Relaxed structures from a DFT study of the Σ21 (111) twist grain boundary in fcc Ir

They can include metastable forms and reference structures, such as a clean host or a free molecule. Learned potentials proposed many of the starting structures, and made any amorphous part.

One form of the boundary (Ir91), relaxed in r2SCAN:
91
Lattice="6.2296 3.5966 -0.0016 -6.2296 3.5966 -0.0019 -2.961 3.1328 29.1171" pbc="T T T"
Ir 1.044 1.798 1.113
Ir -1.632 2.315 1.122
Ir -4.304 2.827 1.11
Ir 2.82 3.857 1.1
Ir 0.149 4.372 1.095
Ir -2.52 4.876 1.121
Ir -0.743 6.933 1.118
Ir -0.439 1.288 3.324
Ir 1.341 3.352 3.315
Ir -1.329 3.848 3.344
Ir -3.999 4.363 3.336
Ir 3.104 5.403 3.342
Ir 0.441 5.896 3.333
Ir -2.234 6.431 3.321
Ir -0.113 2.818 5.511
Ir -5.495 3.85 5.479
Ir 4.313 4.364 5.475
Ir -1.082 5.408 5.528
Ir -3.712 5.91 5.518
Ir -2.794 3.331 5.62
Ir 1.622 4.891 5.602
Ir 1.623 3.349 7.847
Ir -2.791 4.909 7.827
Ir -1.078 2.833 7.924
Ir -0.109 5.422 7.94
Ir 2.521 5.926 7.931
Ir 4.316 3.876 7.976
Ir -5.493 4.388 7.973
Ir -2.23 1.808 10.126
Ir 0.444 2.344 10.113
Ir -3.997 3.878 10.113
Ir -1.328 4.391 10.106
Ir 1.344 4.888 10.136
Ir -3.123 6.433 10.105
Ir -0.435 6.95 10.128
Ir -2.515 3.362 12.333
Ir -6.969 4.899 12.331
Ir -4.299 5.413 12.337
Ir -1.632 5.924 12.326
Ir 1.047 6.442 12.34
Ir 0.15 3.871 12.353
Ir 2.821 4.383 12.351
Ir -1.036 2.844 14.563
Ir -5.486 4.385 14.56
Ir -2.814 4.896 14.563
Ir -0.146 5.416 14.555
Ir 2.526 5.927 14.559
Ir -4.595 6.954 14.557
Ir -1.924 7.468 14.556
Ir -4.007 3.87 16.779
Ir -1.328 4.388 16.793
Ir 1.339 4.899 16.782
Ir 4.009 5.413 16.788
Ir -5.781 5.929 16.768
Ir -3.11 6.441 16.765
Ir -0.445 6.95 16.786
Ir -2.525 3.362 18.991
Ir 0.163 3.879 19.014
Ir -4.304 5.424 18.983
Ir -1.632 5.921 19.012
Ir 1.037 6.434 19.006
Ir -3.404 7.968 19.006
Ir -0.73 8.504 18.993
Ir 2.533 5.924 21.146
Ir -7.276 6.436 21.143
Ir -5.481 4.386 21.187
Ir -2.851 4.89 21.179
Ir -1.882 7.479 21.194
Ir -0.169 5.403 21.292
Ir -4.583 6.963 21.271
Ir -4.582 5.421 23.516
Ir -0.166 6.981 23.499
Ir 0.752 4.402 23.601
Ir -1.878 4.905 23.591
Ir -7.274 5.949 23.644
Ir 2.535 6.462 23.639
Ir -2.847 7.494 23.608
Ir -0.727 3.881 25.797
Ir -3.401 4.416 25.786
Ir -6.064 4.909 25.777
Ir 1.039 5.949 25.782
Ir -1.631 6.464 25.775
Ir -4.301 6.96 25.804
Ir -2.521 9.024 25.795
Ir -2.217 3.379 28
Ir -0.44 5.436 27.998
Ir -3.109 5.94 28.024
Ir -5.78 6.455 28.019
Ir 1.344 7.485 28.009
Ir -1.328 7.997 27.996
Ir -4.004 8.514 28.006
